Relaxed structures from a DFT study of an O vacancy holding one H in amorphous InGaZnO4 of low density (4.75 g/cm³)

They can include metastable forms and reference structures, such as a clean host or a free molecule. Learned potentials proposed many of the starting structures, and made any amorphous part.

A periodic cell (Ga24HIn24O95Zn24, charge -1), relaxed in HSE06:
168
Lattice="13.9141 0 0 0 13.9141 0 0 0 13.9141" pbc="T T T"
In 11.218 0.548 0.006
O 9.242 0.916 0.119
O 6.297 8.993 0.133
O 11.024 8.911 0.213
Zn 7.712 13.748 0.205
Zn 4.688 1.432 0.347
O 3.645 5.943 0.297
Zn 2.216 9.885 0.269
O 6.683 1.536 0.473
In 7.346 7.181 0.533
H 0.072 5.42 0.639
In 11.09 11.057 0.644
O 6.588 12.255 0.572
O 4.002 13.548 0.613
In 13.205 8.494 0.771
O 1.379 8.242 0.894
O 8.979 10.859 0.991
O 11.321 4.32 1.087
O 13.068 10.529 1.207
Zn 9.425 4.665 1.291
In 0.183 1.682 1.523
O 4.747 3.217 1.529
Zn 2.621 6.947 1.612
Ga 5.15 12.57 1.642
O 12.295 0.289 1.738
O 9.045 6.597 1.673
Zn 10.355 7.991 1.907
Zn 5.529 9.044 1.88
Zn 6.591 2.697 2.023
Zn 12.306 5.431 2.147
O 2.139 10.874 2.085
O 12.247 7.399 2.285
O 7.931 4.183 2.463
O 6.354 7.344 2.473
O 10.77 11.934 2.642
O 3.838 8.355 2.67
O 5.022 10.842 2.694
Ga 9.169 10.974 2.813
In 0.245 11.144 2.829
Zn 4.036 4.065 3.083
O 2.848 5.686 3.114
Zn 7.718 6.067 3.162
O 9.71 9.27 3.235
Ga 3.299 10.06 3.235
O 5.555 13.349 3.281
Ga 11.816 13.304 3.265
O 13.781 2.318 3.557
O 6.813 2.068 3.848
O 9.878 2.551 3.873
O 13.562 12.78 3.92
O 12.588 5.236 3.984
In 4.751 6.942 4.005
O 7.916 11.513 4.019
Ga 6.102 11.76 4.023
Ga 8.258 3.236 4.061
O 5.54 5.051 4.216
Zn 12.668 7.166 4.352
O 13.86 10.039 4.53
O 3.794 2.833 4.616
O 0.733 7.276 4.594
Ga 13.294 3.735 4.682
Ga 1.836 5.818 4.687
O 8.513 6.736 4.742
In 5.209 1.249 4.774
O 11.607 0.185 4.897
O 2.826 9.724 4.931
In 13.588 0.882 5.069
In 9.528 8.43 5.091
Ga 1.199 8.915 5.238
O 1.045 4.316 5.304
In 10.594 1.866 5.593
O 8.05 4.167 5.622
O 11.476 8.034 5.588
O 5.52 11.07 5.602
O 3.372 6.181 5.687
O 5.778 7.523 5.816
O 4.293 13.707 5.824
O 12.479 2.646 5.94
Zn 2.133 2.832 5.928
Zn 13.791 11.567 5.853
In 4.653 4.332 6.006
Zn 8.36 11.505 5.999
O 1.339 1.139 6.133
In 7.337 6.088 6.277
O 8.199 9.522 6.287
O 1.596 12.115 6.467
In 6.017 9.369 6.741
O 5.686 2.113 6.808
O 9.812 12.373 6.837
Ga 5.341 12.567 6.79
Zn 2.548 13.75 6.839
O 9.072 1.538 6.934
O 7.117 12.85 6.879
O 1.245 8.955 7.07
Zn 12.041 9.058 7.06
O 12.534 10.931 7.114
In 7.521 2.952 7.159
Zn 3.894 7.256 7.171
In 2.713 10.614 7.29
O 3.305 3.499 7.365
O 6.063 4.886 7.481
O 4.11 9.119 7.543
O 8.503 6.827 7.893
In 8.69 13.707 7.998
O 4.168 11.973 8.053
Ga 4.343 2.231 8.167
Zn 8.567 8.798 8.211
In 11.028 11.596 8.311
O 10.347 9.453 8.403
O 3.448 0.705 8.535
O 8.535 3.758 8.735
O 6.812 9.52 8.694
O 12.853 8.511 8.84
Ga 0.663 9.066 8.809
O 4.075 6.629 8.955
Ga 8.54 5.554 9.193
O 1.522 10.675 9.202
O 9.914 12.88 9.546
O 7.761 0.768 9.619
O 5.176 2.984 9.667
In 5.223 5.13 9.652
O 6.143 12.24 9.82
In 4.213 13.209 9.798
Ga 11.49 9.188 9.877
Zn 3.613 8.14 9.957
Ga 5.892 10.429 9.975
Zn 8.125 2.563 10.098
O 1.569 8.081 10.07
O 7.081 5.719 10.327
O 11.653 10.936 10.325
O 4.102 9.993 10.363
O 9.717 5.366 10.592
Ga 2.404 10.72 10.805
Ga 7.068 13.47 10.829
Zn 11.293 6.145 11.188
O 10.983 8.012 11.154
O 5.438 0.409 11.251
O 2.979 12.424 11.281
Ga 5.461 2.258 11.361
In 10.139 12.008 11.393
O 4.443 5.107 11.643
O 7.22 2.907 11.729
O 6.345 10.121 11.743
Ga 1.052 8.137 11.826
O 3.906 7.993 12.037
In 8.153 5.31 12.072
O 8.116 12.752 12.142
O 1.522 6.305 12.167
O 1.538 9.876 12.241
O 9.316 10.224 12.186
O 12.363 5.042 12.283
Ga 3.348 6.303 12.439
Ga 9.971 8.572 12.595
O 13.38 7.695 12.738
Ga 4.944 9.363 12.658
O 4.382 2.588 12.767
O 8.689 7.294 12.829
O 11.94 2.123 12.908
Ga 13.841 5.878 13.043
Zn 3.679 12.446 13.027
O 11.183 12.527 13.121
O 9.413 4.003 13.241
Ga 11.338 3.755 13.25
In 7.605 10.835 13.274
Zn 8.227 2.389 13.356
O 3.953 10.591 13.63
In 4.945 4.388 13.669
O 6.792 5.34 13.674

A periodic cell (Ga24HIn24O95Zn24, charge +1), relaxed in r2SCAN:
168
Lattice="13.9141 0 0 0 13.9141 0 0 0 13.9141" pbc="T T T"
O 11.997 2.251 0.025
H 1.512 7.592 0.058
O 6.232 9.039 0.164
Zn 2.182 10.038 0.221
O 3.824 6.013 0.34
O 10.941 8.846 0.261
Zn 4.764 1.435 0.407
O 6.783 1.546 0.525
O 6.574 12.312 0.522
In 7.246 7.212 0.552
O 4.018 13.588 0.633
In 13.075 8.523 0.737
In 11.006 10.978 0.662
O 1.487 8.171 0.85
O 8.915 10.87 1.045
O 13.061 10.546 1.125
Zn 9.314 4.845 1.284
O 11.254 4.421 1.382
O 4.851 3.198 1.571
O 8.927 6.67 1.72
Zn 2.871 6.943 1.703
Ga 5.184 12.614 1.652
Zn 12.809 5.616 1.872
Zn 5.491 9.101 1.921
O 11.093 0.531 2.023
Zn 10.323 7.939 2.003
Zn 6.674 2.659 2.11
O 2.029 10.777 2.068
In 11.596 2.536 2.324
O 12.234 7.514 2.354
O 7.985 4.163 2.529
O 6.283 7.379 2.511
O 3.812 8.401 2.74
O 4.968 10.9 2.702
O 10.808 11.706 2.748
In 0.135 11.214 2.822
Ga 9.112 10.894 2.867
Zn 4.16 4.086 3.098
O 2.97 5.681 3.159
Zn 7.593 6.05 3.219
O 13.391 2.442 3.331
O 9.613 9.194 3.291
Ga 3.249 10.114 3.264
O 13.455 13.092 3.333
Ga 11.571 13.246 3.331
O 5.61 13.388 3.294
O 12.7 5.257 3.777
O 7.022 2.019 3.918
O 10.135 2.674 3.906
Ga 8.403 3.263 4.109
In 4.776 6.977 4.088
O 7.88 11.495 4.059
Ga 6.07 11.773 4.063
O 5.686 5.096 4.262
Zn 12.635 7.132 4.325
O 3.933 2.832 4.589
O 0.745 7.296 4.557
O 13.841 10.189 4.586
In 13.649 0.856 4.746
Ga 13.315 3.806 4.656
Ga 1.864 5.838 4.675
O 8.51 6.696 4.745
In 5.329 1.216 4.781
O 11.651 0.14 4.981
O 2.792 9.771 4.97
O 1.117 4.264 5.169
In 9.528 8.383 5.167
Ga 1.148 8.951 5.208
O 11.492 7.949 5.626
O 5.458 11.041 5.616
In 10.728 1.855 5.744
O 8.247 4.123 5.697
O 3.388 6.155 5.714
O 1.441 1.095 5.755
Zn 2.22 2.797 5.816
O 4.311 13.695 5.807
O 12.607 2.662 5.921
O 5.778 7.493 5.914
In 4.699 4.319 6.014
Zn 8.353 11.458 6.015
Zn 13.852 11.398 6.212
In 7.381 6.045 6.305
O 8.186 9.497 6.34
O 1.598 12.149 6.501
O 5.723 2.066 6.824
In 6.004 9.368 6.787
O 9.808 12.346 6.825
Ga 5.328 12.552 6.805
O 7.108 12.84 6.837
Zn 2.554 13.792 6.753
O 9.107 1.509 6.908
O 1.128 9.043 7.047
In 7.546 2.929 7.202
Zn 3.943 7.205 7.202
Zn 12.002 8.902 7.155
O 12.467 10.785 7.227
O 3.3 3.456 7.312
In 2.722 10.592 7.289
O 6.116 4.827 7.5
O 4.079 9.07 7.608
O 8.563 6.794 7.907
In 8.664 13.685 7.986
Ga 4.34 2.202 8.143
O 4.163 11.931 8.06
Zn 8.538 8.751 8.267
In 10.939 11.521 8.348
O 3.403 0.687 8.478
O 10.326 9.368 8.452
O 6.798 9.485 8.736
O 8.588 3.723 8.776
Ga 0.645 9.033 8.828
O 12.846 8.431 8.933
O 4.063 6.591 8.985
Ga 8.591 5.528 9.217
O 1.512 10.636 9.225
O 7.72 0.792 9.591
O 9.84 12.849 9.557
O 5.133 2.959 9.665
In 5.237 5.108 9.676
O 6.125 12.244 9.763
In 4.177 13.204 9.775
Zn 3.632 8.148 9.941
Ga 11.472 9.141 9.941
Ga 5.882 10.436 9.985
Zn 8.086 2.565 10.142
O 1.567 7.987 10.051
O 7.095 5.745 10.307
O 4.09 10.003 10.4
O 11.601 10.899 10.372
O 9.732 5.323 10.655
Ga 2.392 10.726 10.832
Ga 7.05 13.459 10.782
O 10.931 7.958 11.199
O 5.423 0.394 11.264
Zn 11.303 6.109 11.288
O 2.96 12.44 11.292
Ga 5.411 2.251 11.364
In 10.067 11.969 11.405
O 7.143 3.015 11.727
O 4.444 5.084 11.679
O 6.35 10.1 11.737
Ga 0.969 8.102 11.761
O 3.936 7.988 12.014
In 8.123 5.331 12.074
O 8.045 12.641 12.079
O 1.517 9.832 12.248
O 9.318 10.208 12.284
O 12.337 5.005 12.425
Ga 3.396 6.322 12.483
O 1.535 6.439 12.535
Ga 9.913 8.527 12.623
Ga 4.903 9.402 12.628
O 13.322 7.717 12.736
O 4.389 2.554 12.82
O 8.596 7.296 12.843
Zn 3.748 12.535 13.001
O 11.194 12.469 13.138
O 9.176 0.91 13.307
Zn 8.15 2.508 13.343
O 9.44 4.048 13.334
In 7.554 10.795 13.313
Ga 13.742 5.899 13.418
Ga 11.318 3.863 13.462
O 3.942 10.659 13.601
In 4.999 4.36 13.688
O 6.859 5.282 13.76
In 11.049 0.451 13.863
Zn 7.683 13.767 13.873

A periodic cell (Ga24HIn24O95Zn24, charge +1), relaxed in HSE06:
168
Lattice="13.9141 0 0 0 13.9141 0 0 0 13.9141" pbc="T T T"
H 1.491 7.584 0.067
O 6.242 9.028 0.167
Zn 2.174 10.027 0.219
O 3.788 5.985 0.341
O 10.935 8.871 0.254
Zn 4.758 1.447 0.403
O 6.782 1.549 0.525
In 7.251 7.204 0.545
O 6.579 12.301 0.527
O 4.028 13.586 0.63
In 13.058 8.522 0.744
In 11.016 10.991 0.664
O 1.477 8.162 0.853
O 8.927 10.891 1.03
O 13.056 10.533 1.151
Zn 9.326 4.841 1.283
O 11.258 4.384 1.382
O 4.847 3.212 1.565
O 8.928 6.667 1.706
Zn 2.864 6.935 1.713
Ga 5.19 12.616 1.652
Zn 12.798 5.607 1.888
Zn 5.509 9.091 1.929
O 11.141 0.532 1.998
Zn 10.312 7.956 1.993
Zn 6.667 2.664 2.107
O 2.034 10.773 2.068
In 11.603 2.524 2.327
O 12.221 7.511 2.346
O 7.997 4.155 2.529
O 6.288 7.362 2.5
O 3.828 8.391 2.746
O 4.977 10.895 2.705
O 10.804 11.726 2.734
In 0.154 11.218 2.821
Ga 9.113 10.913 2.853
Zn 4.139 4.082 3.1
O 2.951 5.682 3.174
Zn 7.607 6.049 3.213
O 13.384 2.454 3.342
O 9.597 9.21 3.282
Ga 3.26 10.106 3.254
O 13.474 13.09 3.327
Ga 11.595 13.25 3.314
O 5.604 13.383 3.293
O 12.685 5.26 3.796
O 7.013 2.015 3.916
O 10.133 2.642 3.903
Ga 8.407 3.245 4.1
In 4.783 6.971 4.09
O 7.89 11.513 4.05
Ga 6.079 11.778 4.058
O 5.662 5.095 4.261
Zn 12.626 7.136 4.335
O 3.937 2.832 4.598
O 0.74 7.303 4.589
O 13.857 10.204 4.581
In 13.661 0.865 4.728
Ga 13.308 3.817 4.673
Ga 1.861 5.849 4.696
In 5.328 1.231 4.793
O 8.502 6.701 4.751
O 11.676 0.151 4.958
O 2.787 9.782 4.951
In 9.51 8.391 5.146
O 1.108 4.276 5.181
Ga 1.157 8.964 5.213
O 11.463 7.969 5.618
O 5.5 11.056 5.623
O 1.437 1.095 5.745
In 10.738 1.842 5.738
O 8.24 4.12 5.676
O 3.393 6.164 5.718
Zn 2.21 2.804 5.825
O 4.337 13.703 5.812
O 12.595 2.668 5.923
O 5.79 7.503 5.897
In 4.692 4.329 6.012
Zn 8.354 11.472 6.021
Zn 13.854 11.387 6.222
In 7.379 6.045 6.302
O 8.192 9.499 6.333
O 1.599 12.142 6.534
Zn 2.561 13.788 6.745
O 5.738 2.072 6.833
In 6.009 9.37 6.777
O 9.817 12.339 6.849
Ga 5.345 12.558 6.813
O 9.128 1.511 6.91
O 7.123 12.84 6.88
O 1.135 9.056 7.05
In 7.559 2.93 7.178
Zn 3.949 7.219 7.208
Zn 11.973 8.905 7.162
O 12.464 10.784 7.243
O 3.31 3.457 7.306
In 2.723 10.602 7.32
O 6.113 4.835 7.476
O 4.086 9.09 7.565
O 8.541 6.784 7.911
In 8.697 13.688 7.992
Ga 4.349 2.213 8.145
O 4.163 11.954 8.057
Zn 8.532 8.746 8.261
In 10.953 11.521 8.363
O 3.418 0.698 8.482
O 10.318 9.375 8.47
O 6.79 9.496 8.725
O 8.569 3.715 8.763
Ga 0.638 9.025 8.825
O 12.839 8.428 8.933
O 4.076 6.599 8.989
Ga 8.567 5.512 9.21
O 1.509 10.62 9.235
O 7.746 0.764 9.595
O 9.883 12.86 9.566
O 5.12 2.981 9.668
In 5.224 5.114 9.692
O 6.094 12.231 9.795
In 4.169 13.212 9.776
Ga 11.469 9.135 9.944
Zn 3.607 8.122 9.98
Ga 5.87 10.422 9.989
Zn 8.109 2.539 10.131
O 1.543 7.982 10.06
O 7.085 5.724 10.314
O 4.079 9.983 10.39
O 11.597 10.888 10.381
O 9.714 5.317 10.642
Ga 2.393 10.722 10.834
Ga 7.042 13.449 10.779
O 5.426 0.409 11.237
O 10.941 7.953 11.207
Zn 11.296 6.092 11.252
O 2.961 12.436 11.285
Ga 5.42 2.258 11.354
In 10.073 11.964 11.405
O 7.159 2.996 11.71
O 4.42 5.089 11.682
O 6.338 10.093 11.744
Ga 0.955 8.108 11.77
O 3.931 7.982 12.041
In 8.128 5.34 12.072
O 8.049 12.646 12.075
O 1.509 9.832 12.244
O 9.303 10.206 12.264
O 12.328 5.004 12.416
Ga 3.372 6.315 12.492
O 1.518 6.44 12.529
Ga 9.912 8.533 12.616
Ga 4.909 9.389 12.646
O 4.404 2.567 12.812
O 8.605 7.294 12.846
O 13.323 7.726 12.757
Zn 3.728 12.522 13.008
O 11.195 12.469 13.137
O 9.19 0.903 13.345
Zn 8.157 2.495 13.326
O 9.445 4.052 13.33
In 7.557 10.805 13.3
Ga 13.733 5.895 13.409
Ga 11.322 3.854 13.454
O 3.932 10.646 13.594
In 4.989 4.367 13.683
O 6.84 5.298 13.73
In 11.07 0.453 13.843
O 12.009 2.243 13.9
Zn 7.687 13.767 13.895

A periodic cell (Ga24HIn24O95Zn24, charge +1), relaxed in r2SCAN:
168
Lattice="13.9141 0 0 0 13.9141 0 0 0 13.9141" pbc="T T T"
O 11.992 2.249 0.019
O 6.251 9.04 0.145
O 11.014 8.862 0.247
O 3.516 5.704 0.329
Zn 2.225 9.943 0.267
Zn 4.766 1.408 0.361
O 6.773 1.558 0.488
O 6.592 12.304 0.517
H 2.824 5.074 0.579
In 7.331 7.278 0.554
O 4.03 13.568 0.615
In 13.2 8.546 0.743
In 11.046 10.98 0.669
O 1.394 8.292 0.873
O 8.94 10.847 1.024
O 13.079 10.585 1.141
Zn 9.351 4.855 1.3
O 11.273 4.421 1.378
O 4.856 3.24 1.497
Ga 5.193 12.597 1.643
O 8.966 6.681 1.73
Zn 12.86 5.608 1.849
Zn 2.493 7.134 1.823
Zn 5.459 9.099 1.868
O 11.122 0.525 2.023
Zn 10.39 7.947 1.971
Zn 6.666 2.662 2.078
O 2.122 10.905 2.101
In 11.613 2.533 2.31
O 12.276 7.501 2.322
O 7.981 4.172 2.5
O 6.277 7.377 2.473
O 3.795 8.421 2.722
O 5.007 10.893 2.699
O 10.803 11.714 2.746
Ga 9.124 10.882 2.848
In 0.199 11.229 2.808
Zn 4.188 4.118 3.053
O 2.921 5.721 3.066
Zn 7.589 6.061 3.198
O 13.406 2.436 3.323
O 9.636 9.183 3.265
Ga 3.276 10.148 3.287
Ga 11.585 13.236 3.336
O 5.622 13.38 3.285
O 13.465 13.081 3.367
O 12.727 5.258 3.761
O 7.018 2.026 3.878
O 10.136 2.684 3.887
In 4.77 6.997 4.043
Ga 8.402 3.267 4.078
O 7.904 11.49 4.051
Ga 6.099 11.765 4.052
O 5.655 5.101 4.197
Zn 12.654 7.144 4.282
O 3.944 2.833 4.528
O 0.776 7.299 4.511
Ga 13.326 3.806 4.641
Ga 1.872 5.827 4.644
O 13.894 10.186 4.572
In 13.655 0.855 4.744
In 5.333 1.204 4.747
O 8.508 6.702 4.726
O 11.652 0.148 4.979
O 2.841 9.74 4.991
O 1.138 4.252 5.141
In 9.555 8.379 5.14
Ga 1.178 8.939 5.206
O 11.519 7.949 5.602
O 5.478 11.03 5.605
O 1.455 1.084 5.746
In 10.734 1.865 5.724
O 8.227 4.128 5.665
O 3.403 6.147 5.667
Zn 2.241 2.782 5.772
O 4.33 13.692 5.804
O 12.614 2.67 5.91
O 5.78 7.482 5.887
In 4.721 4.306 5.971
Zn 8.373 11.448 6.007
Zn 13.874 11.405 6.18
In 7.4 6.059 6.3
O 8.204 9.483 6.323
O 1.63 12.128 6.494
Zn 2.567 13.777 6.738
O 5.738 2.08 6.777
In 6.019 9.352 6.775
O 9.822 12.349 6.811
Ga 5.343 12.538 6.795
O 7.123 12.83 6.833
O 9.116 1.514 6.894
O 1.166 8.99 7.048
Zn 12.046 8.911 7.124
In 7.562 2.93 7.184
Zn 3.961 7.182 7.183
O 12.478 10.801 7.184
O 3.323 3.439 7.269
In 2.746 10.56 7.274
O 6.126 4.83 7.473
O 4.107 9.04 7.635
O 8.593 6.784 7.895
In 8.679 13.685 7.972
Ga 4.356 2.182 8.103
O 4.191 11.894 8.053
Zn 8.575 8.749 8.248
In 10.96 11.523 8.327
O 10.361 9.37 8.427
O 3.434 0.664 8.462
O 6.823 9.45 8.721
O 8.591 3.717 8.774
Ga 0.697 8.987 8.842
O 12.881 8.434 8.9
O 4.076 6.552 8.975
Ga 8.641 5.524 9.21
O 1.573 10.598 9.21
O 9.844 12.841 9.544
O 7.72 0.784 9.58
O 5.158 2.942 9.623
In 5.299 5.089 9.63
O 6.138 12.197 9.764
In 4.187 13.166 9.762
Zn 3.629 8.095 9.946
Ga 11.515 9.148 9.912
Ga 5.917 10.388 9.985
Zn 8.065 2.563 10.136
O 1.604 7.984 10.104
O 7.138 5.737 10.302
O 11.629 10.908 10.343
O 4.135 9.908 10.499
O 9.79 5.343 10.642
Ga 2.404 10.673 10.842
Ga 7.066 13.428 10.76
O 5.431 0.357 11.234
O 10.972 7.97 11.17
Ga 5.408 2.201 11.311
Zn 11.373 6.131 11.292
O 2.99 12.388 11.28
In 10.092 11.963 11.392
O 7.113 3.003 11.726
O 4.493 5.061 11.654
O 6.393 10.034 11.727
Ga 1.033 8.057 11.86
In 8.195 5.387 12.069
O 3.909 7.882 12.139
O 8.058 12.634 12.07
O 1.475 6.234 12.325
O 1.536 9.816 12.254
O 9.341 10.208 12.26
O 12.354 5 12.437
Ga 3.293 6.198 12.368
Ga 9.996 8.553 12.614
Ga 4.891 9.37 12.574
O 13.343 7.671 12.738
O 4.374 2.519 12.764
O 8.681 7.317 12.851
Zn 3.735 12.474 13.011
O 11.205 12.468 13.129
O 9.183 0.905 13.319
Zn 8.175 2.505 13.315
O 9.44 4.059 13.333
In 7.571 10.782 13.299
Ga 13.805 5.892 13.411
Ga 11.33 3.87 13.457
In 5.138 4.286 13.563
O 3.962 10.611 13.604
O 6.856 5.38 13.711
In 11.06 0.441 13.864
Zn 7.686 13.761 13.859

A periodic cell (Ga24HIn24O95Zn24, charge +1), relaxed in HSE06:
168
Lattice="13.9141 0 0 0 13.9141 0 0 0 13.9141" pbc="T T T"
O 6.257 9.029 0.148
O 11.008 8.882 0.24
O 3.5 5.688 0.327
Zn 2.208 9.94 0.267
Zn 4.764 1.419 0.359
O 6.775 1.561 0.491
In 7.322 7.264 0.539
O 6.598 12.294 0.522
H 2.807 5.066 0.578
O 4.042 13.566 0.612
In 11.056 10.987 0.667
In 13.193 8.542 0.757
O 1.379 8.298 0.9
O 8.952 10.867 1.011
O 13.073 10.573 1.164
Zn 9.357 4.853 1.292
O 11.273 4.386 1.377
O 4.856 3.255 1.491
Ga 5.202 12.601 1.644
O 8.963 6.681 1.707
Zn 2.488 7.144 1.845
Zn 12.844 5.598 1.867
Zn 5.476 9.092 1.88
O 11.16 0.527 1.999
Zn 10.378 7.964 1.959
Zn 6.664 2.671 2.076
O 2.124 10.908 2.106
In 11.616 2.522 2.313
O 12.262 7.498 2.318
O 7.995 4.168 2.503
O 6.281 7.36 2.463
O 3.811 8.417 2.74
O 5.015 10.894 2.702
O 10.803 11.731 2.731
Ga 9.128 10.899 2.835
In 0.212 11.235 2.806
Zn 4.172 4.116 3.056
O 2.901 5.72 3.078
Zn 7.614 6.069 3.189
O 13.395 2.45 3.334
O 9.621 9.196 3.258
Ga 3.286 10.15 3.281
Ga 11.604 13.241 3.317
O 5.621 13.379 3.285
O 13.481 13.084 3.354
O 12.711 5.261 3.782
O 7.01 2.025 3.878
O 10.134 2.654 3.887
In 4.782 6.991 4.047
O 7.916 11.506 4.042
Ga 6.111 11.772 4.047
Ga 8.406 3.252 4.071
O 5.63 5.098 4.201
Zn 12.646 7.148 4.292
O 3.947 2.833 4.537
O 0.774 7.31 4.537
O 13.905 10.205 4.567
In 13.665 0.863 4.724
Ga 13.318 3.816 4.659
Ga 1.87 5.839 4.661
O 8.505 6.704 4.734
In 5.332 1.218 4.757
O 11.675 0.158 4.956
O 2.83 9.765 4.976
In 9.539 8.385 5.122
O 1.128 4.266 5.153
Ga 1.184 8.956 5.209
O 8.22 4.124 5.649
O 11.492 7.968 5.596
O 5.521 11.044 5.61
O 1.45 1.084 5.732
In 10.743 1.851 5.719
O 3.407 6.158 5.672
Zn 2.231 2.789 5.778
O 4.354 13.7 5.807
O 12.602 2.674 5.913
O 5.795 7.492 5.872
In 4.712 4.316 5.972
Zn 8.375 11.46 6.011
Zn 13.872 11.396 6.192
In 7.398 6.056 6.296
O 8.212 9.484 6.317
O 1.623 12.125 6.531
Zn 2.572 13.775 6.73
O 5.75 2.083 6.787
In 6.027 9.355 6.766
O 9.831 12.339 6.836
Ga 5.36 12.544 6.801
O 9.136 1.513 6.896
O 7.137 12.83 6.872
Zn 12.015 8.911 7.136
O 1.172 9.003 7.05
In 7.574 2.926 7.16
Zn 3.962 7.198 7.191
O 12.475 10.797 7.204
O 3.33 3.438 7.262
In 2.746 10.571 7.296
O 6.118 4.839 7.454
O 4.116 9.063 7.59
O 8.571 6.772 7.899
O 4.188 11.918 8.046
In 8.711 13.685 7.979
Ga 4.362 2.191 8.105
Zn 8.57 8.741 8.243
In 10.972 11.521 8.345
O 10.352 9.373 8.448
O 3.446 0.674 8.466
O 6.816 9.461 8.711
O 8.573 3.706 8.759
Ga 0.691 8.979 8.837
O 12.876 8.43 8.904
O 4.092 6.561 8.98
Ga 8.619 5.505 9.201
O 1.573 10.58 9.219
O 7.744 0.754 9.581
O 5.144 2.962 9.626
In 5.289 5.093 9.639
O 9.885 12.85 9.554
O 6.107 12.184 9.792
In 4.177 13.171 9.761
Ga 11.513 9.14 9.919
Zn 3.608 8.068 9.991
Ga 5.909 10.374 9.991
Zn 8.095 2.532 10.124
O 1.582 7.974 10.108
O 7.13 5.713 10.306
O 11.625 10.896 10.355
O 4.128 9.893 10.498
O 9.772 5.334 10.626
Ga 2.406 10.669 10.844
Ga 7.057 13.417 10.756
O 5.433 0.37 11.203
O 10.981 7.962 11.181
Ga 5.419 2.207 11.3
Zn 11.365 6.11 11.254
O 2.988 12.385 11.273
In 10.097 11.958 11.394
O 7.132 2.977 11.705
O 4.471 5.062 11.659
O 6.384 10.03 11.735
Ga 1.012 8.058 11.86
In 8.201 5.393 12.064
O 3.917 7.87 12.147
O 8.059 12.637 12.065
O 1.532 9.809 12.248
O 9.329 10.206 12.245
O 1.464 6.239 12.327
O 12.344 4.999 12.428
Ga 3.277 6.195 12.378
Ga 9.992 8.556 12.61
Ga 4.891 9.362 12.585
O 4.394 2.527 12.756
O 8.68 7.315 12.848
O 13.344 7.677 12.76
Zn 3.715 12.463 13.018
O 11.206 12.468 13.128
Zn 8.181 2.491 13.297
O 9.445 4.061 13.324
In 7.575 10.788 13.29
O 9.197 0.898 13.35
Ga 11.335 3.859 13.449
Ga 13.792 5.887 13.404
In 5.124 4.293 13.559
O 3.948 10.599 13.596
O 6.842 5.381 13.683
In 11.079 0.443 13.846
O 12.004 2.24 13.901
Zn 7.692 13.761 13.877
